Relaxed surfaces of ScZr3N4 (Pm-3m)

Miller indices refer to the conventional cell with roughly a = 4.6 Å. A slab's termination, or an adsorbate's site, needn't be the most stable one. Unless it was free, the lattice is the bulk crystal's, which may come from another functional.

A (100) slab (8 N, 2 Sc and 6 Zr atoms), relaxed in RPBE with the first 8 atoms held:
16
Lattice="4.5984 0 0 0 4.5984 0 0 0 21.8976" pbc="T T F"
N 0 0 6.218
N 2.299 2.299 6.199
Zr 2.299 0 6.372
Zr 0 2.299 6.372
Sc 0 0 8.549
N 2.299 0 8.549
N 0 2.299 8.549
Zr 2.299 2.299 8.549
Zr 2.299 0 10.824
Zr 0 2.299 10.824
N 0 0 10.889
N 2.299 2.299 10.895
Zr 2.299 2.299 13.046
Sc 0 0 13.074
N 2.299 0 13.155
N 0 2.299 13.155

A (100) slab with CO added as an adsorbate (1 C, 16 N, 1 O, 4 Sc and 12 Zr atoms), relaxed in RPBE with the first 16 atoms held:
34
Lattice="4.5984 4.5984 0 -4.5984 4.5984 0 0 0 21.8976" pbc="T T F"
N 0 2.299 6.237
N -2.299 4.598 6.237
N 2.299 4.598 6.237
N 0 6.898 6.237
Sc 0 0 6.325
Sc 0 4.598 6.325
Zr -2.299 2.299 6.362
Zr 2.299 2.299 6.362
N 0 0 8.549
N -2.299 2.299 8.549
Zr 0 2.299 8.549
N 2.299 2.299 8.549
Zr -2.299 4.598 8.549
N 0 4.598 8.549
Zr 2.299 4.598 8.549
Zr 0 6.898 8.549
Zr -2.27 2.299 10.822
Zr 2.269 2.299 10.822
Sc 0 0.023 10.859
N 0 2.299 10.853
N -2.3 4.598 10.917
Sc 0 4.575 10.858
N 2.299 4.598 10.917
N 0 6.898 10.885
Zr -0.001 6.897 13.027
Zr -2.299 4.598 13.064
Zr 2.299 4.598 13.064
Zr 0 2.298 13.183
N 0 4.635 13.16
N -2.265 6.897 13.156
N 2.264 6.897 13.156
N 0 9.16 13.159
C 0 2.288 15.503
O 0.002 2.278 16.667

A (100) slab with CO added as an adsorbate (1 C, 16 N, 1 O, 4 Sc and 12 Zr atoms), relaxed in RPBE with the first 16 atoms held:
34
Lattice="4.5984 4.5984 0 -4.5984 4.5984 0 0 0 21.8976" pbc="T T F"
N 0 0 6.218
N -2.299 2.299 6.199
N 2.299 2.299 6.199
N 0 4.598 6.218
Zr 0 2.299 6.372
Zr -2.299 4.598 6.372
Zr 2.299 4.598 6.372
Zr 0 6.898 6.372
Sc 0 0 8.549
Zr -2.299 2.299 8.549
N 0 2.299 8.549
Zr 2.299 2.299 8.549
N -2.299 4.598 8.549
Sc 0 4.598 8.549
N 2.299 4.598 8.549
N 0 6.898 8.549
Zr 0.026 2.299 10.843
Zr -2.299 4.624 10.844
Zr 2.299 4.573 10.843
Zr -0.026 6.898 10.844
N 0 0 10.908
N -2.299 2.299 10.896
N 2.299 2.299 10.859
N 0 4.598 10.908
Zr -2.299 2.299 13.043
Sc 0 0 13.105
N -0.034 2.299 13.132
N -2.299 4.564 13.131
Sc 0.001 4.598 13.105
N 2.299 4.633 13.132
N 0.035 6.898 13.131
Zr -2.299 6.897 13.169
C -2.285 6.886 15.495
O -2.272 6.875 16.657
